Relaxed structures: C2/c Cu6Sn5(100) on F-43m CdS(110)

1 cell of Cu6Sn5(100) on 3 of CdS(110), with [010] along [1-1-2]; the film is strained by +3.4% and −0.8% in the plane and −0.9% along its normal. The learned potential PET-MAD placed the film on the substrate, for up to three pairs of terminations. DFT then relaxed up to 6 Å on each side of the interface, with the rest of the substrate held and the rest of the film rigid, and the same atoms of each slab alone.

The interface (33 Cd, 36 Cu, 33 S and 30 Sn atoms), relaxed in r2SCAN+rVV10:
132
Lattice="4.1451 5.862 0 -8.2902 5.862 0 0 0 51.2" pbc="T T F"
S -2.065 1.59 6.83
S -6.21 7.452 6.83
S -2.065 7.452 6.83
Cd 0.007 0.443 7.479
Cd -4.138 6.305 7.479
Cd 0.007 6.305 7.479
Cd -2.067 2.965 8.927
Cd 2.078 2.965 8.927
Cd -2.067 8.827 8.927
S -4.14 4.418 9.096
S 0.005 4.418 9.096
S -4.14 10.28 9.096
S -2.069 1.511 11.067
S -6.214 7.373 11.067
S -2.069 7.373 11.067
Cd 0.003 0.048 11.162
Cd -4.142 5.91 11.162
Cd 0.003 5.91 11.162
Cd -2.072 2.931 13.172
Cd 2.072 2.931 13.172
S -4.145 4.396 13.172
S 0 4.397 13.172
Cd -2.072 8.793 13.172
S -4.145 10.258 13.172
Cd 0 0 15.244
S -2.073 1.466 15.244
Cd -4.145 5.862 15.244
Cd 0 5.862 15.244
S -6.218 7.327 15.244
S -2.073 7.328 15.244
Cd -2.072 2.931 17.317
Cd 2.072 2.931 17.317
S -4.145 4.396 17.317
S 0 4.397 17.317
Cd -2.072 8.793 17.317
S -4.145 10.258 17.317
Cd 0 0 19.389
S -2.073 1.466 19.389
Cd -4.145 5.862 19.389
Cd 0 5.862 19.389
S -6.218 7.327 19.389
S -2.073 7.328 19.389
Cd -2.072 2.931 21.462
Cd 2.072 2.931 21.462
S -4.145 4.396 21.462
S 0 4.397 21.462
Cd -2.072 8.793 21.462
S -4.145 10.258 21.462
Cd 0.008 0.076 23.452
Cd -4.165 5.9 23.502
S -2.058 7.312 23.5
S 2.035 7.314 23.516
Cd -0.017 5.82 23.565
S -6.22 7.385 23.584
S -4.122 10.204 25.411
Cd -1.988 8.81 25.526
Cd -2.088 2.927 25.561
S -4.11 4.475 25.607
Cd 2.032 2.994 25.692
S -0.063 4.403 25.667
Cd -8.089 5.781 27.424
S 1.902 7.097 27.511
Cd -4.18 6.086 27.558
S -2.006 7.455 27.644
S -6.316 7.473 27.825
Cd -0.431 5.444 27.993
Cu -1.445 8.901 29.302
Cu 2.631 5.908 29.383
Sn -4.066 9.557 29.499
Sn -2.92 2.582 29.592
Sn 0.882 4.208 30.239
Sn -4.475 5.287 30.244
Cu -5.984 7.788 30.248
Cu -1.729 4.77 30.44
Sn 0.164 0.398 31.37
Sn -1.13 7.244 31.397
Cu 1.614 6.587 31.52
Cu -2.271 9.753 31.487
Cu 1.185 2.654 32.427
Sn -4.224 8.253 32.437
Cu -2.979 5.569 32.46
Cu -5.727 6.155 32.463
Sn -1.708 2.97 32.581
Cu -0.153 5.056 32.559
Sn -4.759 3.917 33.634
Sn 2.239 4.909 33.602
Cu 0.511 7.318 33.619
Cu -3.38 10.524 33.599
Cu 0.027 3.469 34.541
Cu -4.095 6.436 34.537
Sn -1.434 5.878 34.753
Sn -6.843 7.011 34.753
Sn -1.814 1.744 35.54
Sn -3.076 8.738 35.54
Cu -0.415 8.181 35.754
Cu -4.538 11.145 35.752
Sn 1.563 3.816 36.693
Cu -1.131 4.105 36.735
Sn -3.898 4.868 36.69
Cu -5.076 7.31 36.735
Cu -2.955 2.655 37.83
Sn -6.97 5.779 37.826
Cu 2.582 6.086 37.827
Sn -0.308 6.395 37.827
Cu -1.564 9.017 37.826
Cu -4.32 9.517 37.825
Cu -2.199 4.862 38.919
Cu -6.142 8.066 38.921
Sn -0.548 2.495 38.963
Sn -3.374 7.308 38.965
Cu 1.475 6.916 39.889
Cu -2.714 9.782 39.887
Sn -4.191 3.46 40.139
Sn 2.798 4.552 40.138
Sn -0.374 5.225 40.821
Sn -5.881 6.227 40.822
Cu 0.98 2.82 41.107
Cu -3.165 5.75 41.105
Cu 0.296 7.571 42.011
Cu -3.731 10.681 42.012
Sn -1.228 1.528 42.163
Sn -2.684 8.268 42.16
Cu -0.168 3.867 43.103
Cu -1.466 6.092 43.087
Cu -4.536 6.489 43.104
Cu -7.061 6.968 43.089
Sn -3.072 4.087 43.279
Sn -5.705 9.15 43.276
Cu 3.425 5.616 44.032
Cu -0.839 8.381 44.024
Sn -6.339 4.77 44.375
Sn 0.851 6.145 44.372

The strained slab of C2/c Cu6Sn5(100) alone (36 Cu and 30 Sn atoms), relaxed in r2SCAN+rVV10:
66
Lattice="4.1451 5.862 0 -8.2902 5.862 0 0 0 28" pbc="T T F"
Sn -2.704 2.302 6.494
Sn -3.9 9.409 6.493
Cu 2.692 5.664 6.605
Cu -1.118 9.063 6.607
Sn 0.728 4.072 7.176
Sn -4.421 5.585 7.175
Cu -1.867 4.683 7.613
Cu -5.865 7.823 7.613
Sn -8 6.232 8.385
Sn -1.078 7.226 8.382
Cu 1.642 6.491 8.649
Cu -2.256 9.772 8.648
Cu 1.103 2.703 9.569
Sn -1.746 2.952 9.605
Cu -0.185 5.059 9.643
Cu -3.006 5.683 9.568
Cu -5.656 6.11 9.639
Sn -4.194 8.288 9.604
Sn -4.721 3.891 10.726
Sn 2.222 4.916 10.728
Cu 0.519 7.294 10.733
Cu -3.382 10.565 10.735
Cu 0.014 3.483 11.661
Cu -4.108 6.451 11.657
Sn -1.447 5.892 11.873
Sn -6.855 7.026 11.873
Sn -1.826 1.758 12.66
Sn -3.089 8.753 12.661
Cu 3.74 5.298 12.873
Cu -0.427 8.195 12.874
Sn 1.55 3.831 13.814
Sn -3.91 4.883 13.81
Cu -1.143 4.12 13.855
Cu -5.089 7.325 13.855
Cu -2.967 2.67 14.95
Sn -6.982 5.794 14.946
Cu 2.569 6.1 14.947
Sn -0.321 6.41 14.948
Cu -1.577 9.032 14.946
Cu -4.333 9.532 14.945
Cu -2.212 4.876 16.039
Cu -6.155 8.08 16.041
Sn -0.561 2.51 16.084
Sn -3.386 7.322 16.085
Cu 1.462 6.931 17.009
Cu -2.727 9.797 17.008
Sn -4.203 3.475 17.259
Sn 2.786 4.567 17.258
Sn -0.387 5.24 17.941
Sn -5.894 6.241 17.942
Cu 0.968 2.835 18.227
Cu -3.178 5.764 18.225
Cu 0.284 7.586 19.132
Cu -3.743 10.695 19.132
Sn -1.241 1.542 19.283
Sn -2.697 8.283 19.28
Cu -0.181 3.882 20.223
Cu -1.478 6.107 20.207
Cu -4.549 6.504 20.224
Cu -7.073 6.983 20.209
Sn -3.085 4.102 20.399
Sn -5.718 9.165 20.396
Cu -0.851 8.395 21.145
Cu 3.413 5.631 21.152
Sn -6.351 4.784 21.495
Sn 0.838 6.16 21.492

The interface (33 Cd, 36 Cu, 33 S and 30 Sn atoms), relaxed in r2SCAN+rVV10:
132
Lattice="4.1451 5.862 0 -8.2902 5.862 0 0 0 50.4" pbc="T T F"
S -2.065 1.59 6.532
S -6.21 7.452 6.532
S -2.065 7.452 6.532
Cd 0.007 0.443 7.181
Cd -4.138 6.305 7.181
Cd 0.007 6.305 7.181
Cd -2.067 2.965 8.629
Cd 2.078 2.965 8.629
Cd -2.067 8.827 8.629
S -4.14 4.418 8.798
S 0.005 4.418 8.798
S -4.14 10.28 8.798
S -2.069 1.511 10.77
S -6.214 7.373 10.77
S -2.069 7.373 10.77
Cd 0.003 0.048 10.864
Cd -4.142 5.91 10.864
Cd 0.003 5.91 10.864
Cd -2.072 2.931 12.874
Cd 2.072 2.931 12.874
S -4.145 4.396 12.874
S 0 4.397 12.874
Cd -2.072 8.793 12.874
S -4.145 10.258 12.874
Cd 0 0 14.946
S -2.073 1.466 14.946
Cd -4.145 5.862 14.946
Cd 0 5.862 14.946
S -6.218 7.327 14.946
S -2.073 7.328 14.946
Cd -2.072 2.931 17.019
Cd 2.072 2.931 17.019
S -4.145 4.396 17.019
S 0 4.397 17.019
Cd -2.072 8.793 17.019
S -4.145 10.258 17.019
Cd 0 0 19.092
S -2.073 1.466 19.092
Cd -4.145 5.862 19.092
Cd 0 5.862 19.092
S -6.218 7.327 19.092
S -2.073 7.328 19.092
Cd -2.072 2.931 21.164
Cd 2.072 2.931 21.164
S -4.145 4.396 21.164
S 0 4.397 21.164
Cd -2.072 8.793 21.164
S -4.145 10.258 21.164
Cd -0.002 5.958 23.137
Cd 4.133 5.868 23.236
S -6.21 7.308 23.208
S -2.128 7.316 23.22
S -2.064 1.505 23.263
Cd -4.174 5.81 23.277
S 0.027 4.349 25.082
Cd -6.148 8.797 25.248
Cd -2.101 2.994 25.344
Cd -2.128 8.76 25.294
S -4.229 4.359 25.359
S -4.13 10.335 25.367
Cd 0.221 5.806 27.074
S -2.274 7.032 27.201
Cd -0.037 0.197 27.368
S -6.145 7.41 27.355
S -2.156 1.647 27.481
Cd -4.5 5.448 27.667
Sn -0.019 3.809 29.146
Cu -5.612 8.801 29.091
Cu -1.274 6.223 29.192
Sn -2.926 8.629 29.159
Cu -1.949 2.057 29.906
Sn -3.069 4.578 30.116
Cu -5.77 4.862 30.096
Sn 3.412 5.294 30.102
Cu 0.805 1.515 30.204
Cu -0.529 8.375 30.303
Sn 0.529 6.161 31.201
Sn -5.014 7.162 31.223
Cu 1.658 3.692 31.27
Cu -2.353 6.92 31.285
Cu -7.198 5.681 32.1
Cu -2.98 2.833 32.157
Sn -0.35 2.279 32.437
Sn -1.65 9.272 32.484
Sn -2.005 5.128 33.164
Sn -4.86 9.875 33.163
Cu 0.661 4.611 33.385
Cu -3.506 7.542 33.397
Cu -0.045 0.49 34.347
Cu -3.991 3.695 34.347
Sn -5.642 6.063 34.305
Sn 1.333 7.115 34.302
Sn 0.777 2.78 35.439
Cu 2.276 4.902 35.441
Cu -0.479 5.402 35.438
Cu -3.235 5.902 35.436
Sn -1.739 8.026 35.438
Cu -4.623 8.332 35.439
Cu -1.114 1.246 36.53
Cu -5.057 4.45 36.532
Sn -2.288 3.692 36.577
Sn -3.608 10.604 36.575
Cu -1.627 6.24 37.51
Cu -5.796 9.134 37.514
Sn 1.033 5.682 37.726
Sn -4.375 6.815 37.726
Sn 0.654 1.548 38.513
Sn -0.608 8.542 38.513
Cu -2.092 2.123 38.727
Cu -6.215 5.087 38.726
Cu 1.304 3.873 39.652
Sn -1.504 4.681 39.688
Cu -2.589 7.162 39.653
Sn -4.282 9.542 39.691
Cu -1.836 9.392 40.75
Cu -0.554 2.426 40.753
Cu -3.247 2.884 40.811
Sn -4.443 5.645 40.84
Cu -7.315 5.919 40.81
Sn 2.118 6.127 40.839
Cu 0.168 4.624 41.768
Cu -3.67 7.98 41.768
Sn -0.998 7.217 42.06
Sn -6.51 8.222 42.056
Cu -0.324 0.732 42.812
Cu -4.314 3.884 42.813
Sn -1.811 2.923 43.176
Sn -2.732 10.412 43.171
Cu -1.012 5.327 43.787
Cu -4.73 8.86 43.781
Sn 1.806 5.086 43.881
Sn -3.561 6.289 43.882

The strained slab of C2/c Cu6Sn5(100) alone (36 Cu and 30 Sn atoms), relaxed in r2SCAN+rVV10:
66
Lattice="4.1451 5.862 0 -8.2902 5.862 0 0 0 28" pbc="T T F"
Sn 0.152 3.834 6.524
Sn -2.946 8.245 6.524
Cu -1.263 6.043 6.884
Cu -5.5 8.843 6.885
Sn -3.234 4.531 7.526
Sn 3.555 5.344 7.526
Cu 0.811 1.631 7.8
Cu -1.717 2.09 7.799
Cu -6.071 4.726 7.799
Cu -0.65 8.358 7.801
Sn 0.558 6.2 8.771
Sn -5.042 7.072 8.771
Cu 1.639 3.78 8.893
Cu -2.4 6.86 8.893
Cu -3.098 2.865 9.76
Cu -7.262 5.77 9.761
Sn -0.364 2.346 10.083
Sn -1.716 9.227 10.084
Sn -2.037 5.111 10.754
Sn -4.882 9.883 10.754
Cu 0.635 4.657 11.012
Cu -3.564 7.514 11.01
Sn -5.683 6.08 11.92
Sn 1.291 7.132 11.917
Cu -0.087 0.507 11.962
Cu -4.032 3.712 11.962
Sn 0.736 2.797 13.054
Cu 2.234 4.919 13.056
Cu -0.52 5.419 13.053
Cu -3.277 5.919 13.051
Sn -1.781 8.043 13.052
Cu -4.665 8.35 13.053
Cu -1.155 1.263 14.145
Cu -5.099 4.467 14.147
Sn -2.33 3.709 14.192
Sn -3.649 10.621 14.19
Cu -1.669 6.257 15.125
Cu -5.837 9.152 15.129
Sn 0.992 5.699 15.341
Sn -4.417 6.832 15.341
Sn 0.613 1.565 16.128
Sn -0.65 8.559 16.128
Cu -2.133 2.139 16.342
Cu -6.257 5.104 16.34
Cu 1.262 3.891 17.267
Sn -1.545 4.697 17.303
Cu -2.63 7.179 17.267
Sn -4.323 9.559 17.305
Cu -0.596 2.443 18.368
Cu -3.288 2.901 18.426
Cu -7.357 5.936 18.425
Cu -1.878 9.409 18.365
Sn -4.485 5.662 18.454
Sn 2.076 6.144 18.454
Cu 0.127 4.641 19.383
Cu -3.711 7.997 19.383
Sn -1.04 7.234 19.675
Sn -6.552 8.239 19.671
Cu -0.365 0.749 20.427
Cu -4.356 3.901 20.428
Sn -1.852 2.94 20.791
Sn -2.773 10.429 20.786
Cu -1.053 5.344 21.401
Cu -4.772 8.877 21.396
Sn 1.764 5.103 21.495
Sn -3.602 6.306 21.497

The interface (33 Cd, 36 Cu, 33 S and 30 Sn atoms), relaxed in r2SCAN+rVV10:
132
Lattice="4.1451 5.862 0 -8.2902 5.862 0 0 0 51.2" pbc="T T F"
S -2.065 1.59 6.843
S -6.21 7.452 6.843
S -2.065 7.452 6.843
Cd 0.007 0.443 7.491
Cd -4.138 6.305 7.491
Cd 0.007 6.305 7.491
Cd -2.067 2.965 8.94
Cd 2.078 2.965 8.94
Cd -2.067 8.827 8.94
S -4.14 4.418 9.109
S 0.005 4.418 9.109
S -4.14 10.28 9.109
S -2.069 1.511 11.08
S -6.214 7.373 11.08
S -2.069 7.373 11.08
Cd 0.003 0.048 11.174
Cd -4.142 5.91 11.174
Cd 0.003 5.91 11.174
Cd -2.072 2.931 13.184
Cd 2.072 2.931 13.184
S -4.145 4.396 13.184
S 0 4.397 13.184
Cd -2.072 8.793 13.184
S -4.145 10.258 13.184
Cd 0 0 15.257
S -2.073 1.466 15.257
Cd -4.145 5.862 15.257
Cd 0 5.862 15.257
S -6.218 7.327 15.257
S -2.073 7.328 15.257
Cd -2.072 2.931 17.329
Cd 2.072 2.931 17.329
S -4.145 4.396 17.329
S 0 4.397 17.329
Cd -2.072 8.793 17.329
S -4.145 10.258 17.329
Cd 0 0 19.402
S -2.073 1.466 19.402
Cd -4.145 5.862 19.402
Cd 0 5.862 19.402
S -6.218 7.327 19.402
S -2.073 7.328 19.402
Cd -2.072 2.931 21.475
Cd 2.072 2.931 21.475
S -4.145 4.396 21.475
S 0 4.397 21.475
Cd -2.072 8.793 21.475
S -4.145 10.258 21.475
Cd -8.249 5.904 23.502
Cd -0.021 5.888 23.508
S 2.064 7.299 23.491
Cd -4.144 5.865 23.565
S -2.072 7.348 23.558
S -6.186 7.364 23.575
Cd -2.183 3.003 25.454
S -0.023 4.295 25.467
S -4.074 10.291 25.541
Cd -2.023 8.802 25.644
S -4.163 4.516 25.736
Cd -6.15 8.833 25.662
S 2.023 7.161 27.376
Cd -0.084 5.506 27.635
Cd -8.13 5.914 27.63
S -1.958 7.307 27.694
S -6.178 7.537 27.862
Cd -4.03 5.782 28.009
Sn -4.514 9.511 29.337
Sn -3.233 2.38 29.474
Cu 2.047 5.737 29.457
Cu -1.963 8.627 29.525
Sn -0.161 4.267 30.21
Cu -6.7 7.892 30.226
Cu -2.825 4.684 30.422
Sn -5.516 5.365 30.436
Sn -0.281 0.417 31.382
Cu 2.272 4.159 31.485
Cu 0.936 6.526 31.529
Sn -1.869 6.782 31.547
Cu -3.092 9.405 31.582
Cu -0.525 9.007 31.655
Cu 0.468 2.703 32.464
Cu -3.852 5.332 32.613
Sn -5.037 7.793 32.588
Sn -2.217 2.938 32.662
Cu -4.351 10.4 33.498
Cu -0.22 7.335 33.59
Sn 1.217 5.019 33.762
Sn -1.704 9.82 33.848
Sn -2.062 5.66 34.525
Sn -7.47 6.792 34.525
Cu -0.642 3.337 34.737
Cu -4.808 6.234 34.739
Cu 2.965 5.364 35.72
Sn 1.314 7.732 35.678
Cu -1.379 8.021 35.72
Sn -4.146 8.784 35.675
Cu -0.424 1.709 36.809
Sn 1.072 3.833 36.811
Cu -1.812 4.139 36.812
Sn -4.702 4.449 36.812
Cu -3.204 6.571 36.814
Cu -5.958 7.071 36.811
Cu 1.899 6.119 37.905
Sn -0.797 6.411 37.948
Cu -2.448 8.777 37.903
Sn -3.622 11.223 37.95
Cu 1.183 2.047 38.883
Cu -2.985 4.941 38.887
Sn -1.564 2.622 39.099
Sn -4.446 7.351 39.099
Sn 2.187 4.321 39.853
Sn -0.65 9.102 39.853
Cu 0.792 6.774 40.07
Cu -3.426 9.601 40.07
Sn -1.457 5.407 41.048
Sn -7.028 6.317 41.049
Cu 0.171 2.885 41.085
Cu -4.115 5.619 41.081
Cu 0.978 5.123 42.04
Cu -1.809 9.977 42.04
Cu -0.357 7.673 42.078
Cu -4.657 10.379 42.079
Sn -1.772 1.499 42.407
Sn -3.452 7.914 42.405
Cu -0.87 3.876 43.171
Cu -5.389 6.275 43.172
Sn 1.728 2.783 43.442
Sn -3.5 4.193 43.439
Cu 2.444 5.294 44.074
Cu -1.479 8.539 44.072
Sn -0.085 6.241 44.379
Sn -3.212 10.619 44.38

The strained slab of C2/c Cu6Sn5(100) alone (36 Cu and 30 Sn atoms), relaxed in r2SCAN+rVV10:
66
Lattice="4.1451 5.862 0 -8.2902 5.862 0 0 0 28.8" pbc="T T F"
Sn 0.557 7.892 6.865
Sn -4.497 9.539 6.865
Cu 2.006 5.673 7.183
Cu -1.922 8.908 7.182
Sn -0.123 4.158 7.74
Sn -5.351 5.559 7.738
Cu -2.734 4.466 8.089
Cu -6.512 7.92 8.086
Sn -0.182 0.436 8.873
Sn -1.865 6.857 8.874
Cu 2.316 4.215 9.193
Cu 0.899 6.517 9.172
Cu -0.443 9.098 9.193
Cu -3.087 9.666 9.172
Cu 0.46 2.744 10.131
Cu -3.828 5.478 10.129
Sn -2.183 2.942 10.21
Sn -4.893 7.905 10.209
Cu -0.269 7.404 11.153
Cu -4.316 10.472 11.151
Sn 1.189 5.088 11.39
Sn -1.645 9.873 11.389
Sn -2.057 5.72 12.113
Sn -7.465 6.852 12.114
Cu -0.636 3.397 12.325
Cu -4.803 6.295 12.327
Cu 2.971 5.424 13.308
Sn 1.32 7.792 13.267
Cu -1.374 8.081 13.308
Sn -4.141 8.844 13.263
Cu -0.418 1.769 14.398
Sn 1.077 3.893 14.399
Cu -1.807 4.199 14.4
Sn -4.697 4.509 14.4
Cu -3.198 6.631 14.403
Cu -5.952 7.131 14.399
Cu 1.905 6.179 15.494
Sn -0.791 6.471 15.536
Cu -2.442 8.837 15.492
Sn -3.617 11.284 15.538
Cu 1.189 2.107 16.471
Cu -2.979 5.002 16.475
Sn -1.559 2.682 16.687
Sn -4.44 7.411 16.688
Sn 2.193 4.381 17.441
Sn -0.645 9.162 17.441
Cu 0.797 6.835 17.658
Cu -3.42 9.661 17.658
Sn -1.451 5.467 18.636
Sn -7.022 6.377 18.637
Cu 0.177 2.945 18.673
Cu -4.109 5.679 18.669
Cu 0.984 5.184 19.628
Cu -1.804 10.037 19.628
Cu -0.351 7.733 19.666
Cu -4.652 10.439 19.668
Sn -1.767 1.559 19.995
Sn -3.446 7.974 19.994
Cu -0.864 3.937 20.76
Cu -5.384 6.335 20.761
Sn 1.734 2.843 21.03
Sn -3.495 4.253 21.027
Cu 2.449 5.354 21.662
Cu -1.474 8.599 21.66
Sn -0.079 6.301 21.967
Sn -3.207 10.679 21.968
